Relaxed surfaces of Fe5Ir7 (Cmmm)

Miller indices refer to the conventional cell with roughly a = 5.4 Å, b = 16.0 Å, c = 3.8 Å. A slab's termination, or an adsorbate's site, needn't be the most stable one. Unless it was free, the lattice is the bulk crystal's, which may come from another functional.

A (201) slab (20 Fe and 28 Ir atoms, net moment 10.4 μB), relaxed in r2SCAN:
48
Lattice="9.2049 0 0 4.5802 7.9844 0 0 0 20.9176" pbc="T T F"
Fe 3.077 2.616 7.147
Fe 9.985 6.617 7.147
Ir 0.807 1.312 7.221
Fe 5.402 1.293 7.2
Fe 7.685 2.623 7.238
Ir 5.347 3.929 7.231
Fe 9.975 3.942 7.2
Ir 7.717 5.302 7.231
Ir 5.392 6.582 7.212
Ir 12.246 7.937 7.221
Ir 3.018 5.243 7.258
Ir 7.736 7.976 7.258
Ir 1.662 2.675 9.346
Fe 3.881 3.933 9.349
Fe 6.151 5.272 9.342
Fe 8.443 6.575 9.349
Ir 10.638 7.874 9.346
Fe 3.853 1.269 9.358
Ir 8.456 1.293 9.372
Ir 6.102 2.581 9.352
Ir 8.51 3.975 9.352
Fe 10.767 5.274 9.358
Ir 3.805 6.565 9.393
Ir 6.197 7.951 9.393
Ir 6.965 3.867 11.546
Ir 4.599 5.194 11.525
Ir 6.991 6.58 11.525
Fe 2.335 1.228 11.569
Ir 6.911 1.185 11.566
Ir 4.554 2.485 11.571
Ir 9.318 2.579 11.566
Fe 2.363 3.891 11.56
Ir 9.363 5.271 11.571
Fe 11.558 6.57 11.569
Fe 4.645 7.873 11.576
Fe 9.234 7.871 11.56
Ir 0.869 1.231 13.687
Fe 5.445 1.218 13.718
Fe 7.735 2.537 13.68
Ir 5.409 3.849 13.697
Fe 10.019 3.867 13.718
Ir 3.061 5.169 13.66
Ir 7.755 5.208 13.697
Ir 5.404 6.563 13.705
Ir 12.284 7.843 13.687
Ir 7.778 7.902 13.66
Fe 3.138 2.545 13.771
Fe 10.016 6.528 13.771

A (201) slab with N added as an adsorbate (20 Fe, 28 Ir and 1 N atoms, net moment 10.5 μB), relaxed in r2SCAN with the first 24 atoms held:
49
Lattice="9.2049 0 0 4.5802 7.9844 0 0 0 20.9176" pbc="T T F"
Fe 5.402 1.293 5.95
Fe 3.077 2.616 5.897
Fe 9.975 3.942 5.95
Fe 9.985 6.617 5.897
Ir 0.807 1.312 5.971
Fe 7.685 2.623 5.988
Ir 5.347 3.929 5.981
Ir 3.018 5.243 6.008
Ir 7.717 5.302 5.981
Ir 5.392 6.582 5.962
Ir 12.246 7.937 5.971
Ir 7.736 7.976 6.008
Fe 3.853 1.269 8.108
Ir 8.456 1.293 8.122
Ir 6.102 2.581 8.102
Ir 1.662 2.675 8.096
Fe 3.881 3.933 8.099
Ir 8.51 3.975 8.102
Fe 6.151 5.272 8.092
Fe 10.767 5.274 8.108
Ir 3.805 6.565 8.143
Fe 8.443 6.575 8.099
Ir 10.638 7.874 8.096
Ir 6.197 7.951 8.143
Fe 2.337 1.239 10.318
Ir 6.903 1.192 10.314
Ir 4.548 2.488 10.327
Ir 9.328 2.585 10.318
Fe 2.358 3.904 10.304
Ir 6.962 3.873 10.282
Ir 4.573 5.195 10.294
Ir 9.355 5.263 10.321
Ir 6.99 6.582 10.273
Fe 11.555 6.568 10.316
Fe 4.644 7.875 10.309
Fe 9.232 7.871 10.315
Ir 0.836 1.193 12.414
Fe 7.735 2.543 12.423
Ir 5.462 3.823 12.44
Ir 7.754 5.217 12.443
Ir 7.771 7.909 12.409
Ir 12.282 7.85 12.426
Fe 5.447 1.233 12.471
Fe 9.982 3.858 12.52
Ir 3.107 5.231 12.509
Ir 5.403 6.561 12.451
Fe 9.984 6.584 12.477
Fe 3.113 2.523 12.562
N 2.296 3.864 13.536

A (201) slab with N added as an adsorbate (20 Fe, 28 Ir and 1 N atoms, net moment 10.4 μB), relaxed in r2SCAN with the first 24 atoms held:
49
Lattice="9.2049 0 0 4.5802 7.9844 0 0 0 20.9176" pbc="T T F"
Fe 5.402 1.293 5.95
Fe 3.077 2.616 5.897
Fe 9.975 3.942 5.95
Fe 9.985 6.617 5.897
Ir 0.807 1.312 5.971
Fe 7.685 2.623 5.988
Ir 5.347 3.929 5.981
Ir 3.018 5.243 6.008
Ir 7.717 5.302 5.981
Ir 5.392 6.582 5.962
Ir 12.246 7.937 5.971
Ir 7.736 7.976 6.008
Fe 3.853 1.269 8.108
Ir 8.456 1.293 8.122
Ir 6.102 2.581 8.102
Ir 1.662 2.675 8.096
Fe 3.881 3.933 8.099
Ir 8.51 3.975 8.102
Fe 6.151 5.272 8.092
Fe 10.767 5.274 8.108
Ir 3.805 6.565 8.143
Fe 8.443 6.575 8.099
Ir 10.638 7.874 8.096
Ir 6.197 7.951 8.143
Fe 2.34 1.229 10.305
Ir 6.924 1.175 10.293
Ir 4.563 2.478 10.329
Ir 9.301 2.586 10.32
Fe 2.356 3.893 10.307
Ir 6.96 3.868 10.298
Ir 4.597 5.189 10.263
Ir 9.366 5.277 10.315
Ir 6.993 6.585 10.273
Fe 11.552 6.576 10.315
Fe 4.639 7.873 10.319
Fe 9.238 7.883 10.324
Ir 0.911 1.272 12.42
Ir 5.375 3.906 12.433
Ir 3.046 5.189 12.396
Ir 7.754 5.226 12.445
Ir 5.396 6.583 12.44
Ir 7.764 7.919 12.407
Fe 5.414 1.281 12.521
Fe 3.125 2.564 12.505
Fe 7.709 2.581 12.487
Fe 10.014 3.876 12.475
Fe 9.979 6.518 12.499
Ir 12.3 7.826 12.521
N 6.944 1.256 13.525

A (201) slab with N added as an adsorbate (20 Fe, 28 Ir and 1 N atoms, net moment 10.2 μB), relaxed in r2SCAN with the first 24 atoms held:
49
Lattice="9.2049 0 0 4.5802 7.9844 0 0 0 20.9176" pbc="T T F"
Fe 5.402 1.293 5.95
Fe 3.077 2.616 5.897
Fe 9.975 3.942 5.95
Fe 9.985 6.617 5.897
Ir 0.807 1.312 5.971
Fe 7.685 2.623 5.988
Ir 5.347 3.929 5.981
Ir 3.018 5.243 6.008
Ir 7.717 5.302 5.981
Ir 5.392 6.582 5.962
Ir 12.246 7.937 5.971
Ir 7.736 7.976 6.008
Fe 3.853 1.269 8.108
Ir 8.456 1.293 8.122
Ir 6.102 2.581 8.102
Ir 1.662 2.675 8.096
Fe 3.881 3.933 8.099
Ir 8.51 3.975 8.102
Fe 6.151 5.272 8.092
Fe 10.767 5.274 8.108
Ir 3.805 6.565 8.143
Fe 8.443 6.575 8.099
Ir 10.638 7.874 8.096
Ir 6.197 7.951 8.143
Fe 2.332 1.236 10.292
Ir 6.902 1.198 10.31
Ir 4.541 2.487 10.325
Ir 9.322 2.577 10.331
Fe 2.348 3.899 10.303
Ir 6.962 3.888 10.283
Ir 4.592 5.191 10.27
Ir 9.35 5.283 10.315
Ir 6.99 6.624 10.308
Fe 11.547 6.585 10.31
Fe 4.63 7.895 10.333
Fe 9.225 7.882 10.314
Fe 7.713 2.547 12.426
Ir 5.411 3.851 12.447
Ir 3.028 5.193 12.399
Ir 7.739 5.217 12.449
Ir 5.343 6.509 12.428
Ir 12.272 7.86 12.45
Fe 5.47 1.232 12.457
Ir 0.782 1.263 12.521
Fe 3.153 2.639 12.543
Fe 9.975 3.922 12.463
Fe 10.009 6.545 12.502
Ir 7.801 7.871 12.506
N 2.425 1.284 13.541

A (201) slab with O added as an adsorbate (20 Fe, 28 Ir and 1 O atoms, net moment 10.7 μB), relaxed in r2SCAN with the first 24 atoms held:
49
Lattice="9.2049 0 0 4.5802 7.9844 0 0 0 20.9176" pbc="T T F"
Fe 5.402 1.293 5.95
Fe 3.077 2.616 5.897
Fe 9.975 3.942 5.95
Fe 9.985 6.617 5.897
Ir 0.807 1.312 5.971
Fe 7.685 2.623 5.988
Ir 5.347 3.929 5.981
Ir 3.018 5.243 6.008
Ir 7.717 5.302 5.981
Ir 5.392 6.582 5.962
Ir 12.246 7.937 5.971
Ir 7.736 7.976 6.008
Fe 3.853 1.269 8.108
Ir 8.456 1.293 8.122
Ir 6.102 2.581 8.102
Ir 1.662 2.675 8.096
Fe 3.881 3.933 8.099
Ir 8.51 3.975 8.102
Fe 6.151 5.272 8.092
Fe 10.767 5.274 8.108
Ir 3.805 6.565 8.143
Fe 8.443 6.575 8.099
Ir 10.638 7.874 8.096
Ir 6.197 7.951 8.143
Fe 2.344 1.231 10.349
Ir 6.906 1.19 10.319
Ir 4.558 2.493 10.334
Ir 9.325 2.589 10.31
Fe 2.373 3.892 10.315
Ir 6.973 3.876 10.285
Ir 4.608 5.203 10.275
Ir 9.369 5.283 10.302
Ir 6.992 6.607 10.284
Fe 11.564 6.576 10.309
Fe 4.648 7.887 10.311
Fe 9.229 7.881 10.318
Ir 0.829 1.25 12.44
Fe 7.752 2.539 12.416
Ir 5.443 3.892 12.434
Ir 3.067 5.165 12.414
Ir 7.77 5.212 12.436
Ir 5.409 6.583 12.444
Ir 12.285 7.843 12.426
Fe 10.022 3.864 12.464
Fe 10.056 6.491 12.494
Ir 7.786 7.841 12.486
Fe 5.473 1.245 12.557
Fe 3.147 2.574 12.64
O 3.989 1.246 13.709

A (201) slab with O added as an adsorbate (20 Fe, 28 Ir and 1 O atoms, net moment 10.3 μB), relaxed in r2SCAN with the first 24 atoms held:
49
Lattice="9.2049 0 0 4.5802 7.9844 0 0 0 20.9176" pbc="T T F"
Fe 5.402 1.293 5.95
Fe 3.077 2.616 5.897
Fe 9.975 3.942 5.95
Fe 9.985 6.617 5.897
Ir 0.807 1.312 5.971
Fe 7.685 2.623 5.988
Ir 5.347 3.929 5.981
Ir 3.018 5.243 6.008
Ir 7.717 5.302 5.981
Ir 5.392 6.582 5.962
Ir 12.246 7.937 5.971
Ir 7.736 7.976 6.008
Fe 3.853 1.269 8.108
Ir 8.456 1.293 8.122
Ir 6.102 2.581 8.102
Ir 1.662 2.675 8.096
Fe 3.881 3.933 8.099
Ir 8.51 3.975 8.102
Fe 6.151 5.272 8.092
Fe 10.767 5.274 8.108
Ir 3.805 6.565 8.143
Fe 8.443 6.575 8.099
Ir 10.638 7.874 8.096
Ir 6.197 7.951 8.143
Fe 2.338 1.229 10.315
Ir 6.907 1.188 10.313
Ir 4.548 2.481 10.328
Ir 9.331 2.58 10.32
Fe 2.365 3.897 10.318
Ir 6.967 3.868 10.28
Ir 4.575 5.191 10.29
Ir 9.362 5.258 10.324
Ir 6.996 6.574 10.273
Fe 11.559 6.56 10.316
Fe 4.647 7.863 10.3
Fe 9.234 7.867 10.312
Ir 0.833 1.182 12.402
Fe 7.732 2.53 12.419
Ir 5.46 3.827 12.439
Ir 7.758 5.211 12.447
Ir 12.281 7.835 12.418
Ir 7.773 7.905 12.409
Fe 5.45 1.223 12.471
Fe 9.983 3.864 12.528
Ir 3.109 5.222 12.506
Ir 5.405 6.552 12.451
Fe 9.985 6.581 12.474
Fe 3.119 2.523 12.563
O 2.281 3.825 13.658

A (201) slab with O added as an adsorbate (20 Fe, 28 Ir and 1 O atoms, net moment 10.2 μB), relaxed in r2SCAN with the first 24 atoms held:
49
Lattice="9.2049 0 0 4.5802 7.9844 0 0 0 20.9176" pbc="T T F"
Fe 5.402 1.293 5.95
Fe 3.077 2.616 5.897
Fe 9.975 3.942 5.95
Fe 9.985 6.617 5.897
Ir 0.807 1.312 5.971
Fe 7.685 2.623 5.988
Ir 5.347 3.929 5.981
Ir 3.018 5.243 6.008
Ir 7.717 5.302 5.981
Ir 5.392 6.582 5.962
Ir 12.246 7.937 5.971
Ir 7.736 7.976 6.008
Fe 3.853 1.269 8.108
Ir 8.456 1.293 8.122
Ir 6.102 2.581 8.102
Ir 1.662 2.675 8.096
Fe 3.881 3.933 8.099
Ir 8.51 3.975 8.102
Fe 6.151 5.272 8.092
Fe 10.767 5.274 8.108
Ir 3.805 6.565 8.143
Fe 8.443 6.575 8.099
Ir 10.638 7.874 8.096
Ir 6.197 7.951 8.143
Fe 2.338 1.23 10.303
Ir 6.92 1.179 10.307
Ir 4.557 2.484 10.32
Ir 9.3 2.587 10.322
Fe 2.353 3.894 10.302
Ir 6.957 3.873 10.3
Ir 4.598 5.186 10.259
Ir 9.365 5.28 10.313
Ir 6.995 6.587 10.271
Fe 11.554 6.583 10.318
Fe 4.631 7.882 10.318
Fe 9.238 7.885 10.322
Ir 0.904 1.27 12.421
Ir 5.368 3.911 12.431
Ir 3.044 5.196 12.386
Ir 7.749 5.229 12.444
Ir 5.386 6.589 12.428
Ir 7.764 7.92 12.407
Fe 5.411 1.268 12.515
Fe 3.12 2.567 12.507
Fe 7.721 2.577 12.482
Fe 10.018 3.877 12.474
Fe 9.98 6.518 12.497
Ir 12.308 7.809 12.537
O 6.911 1.323 13.623
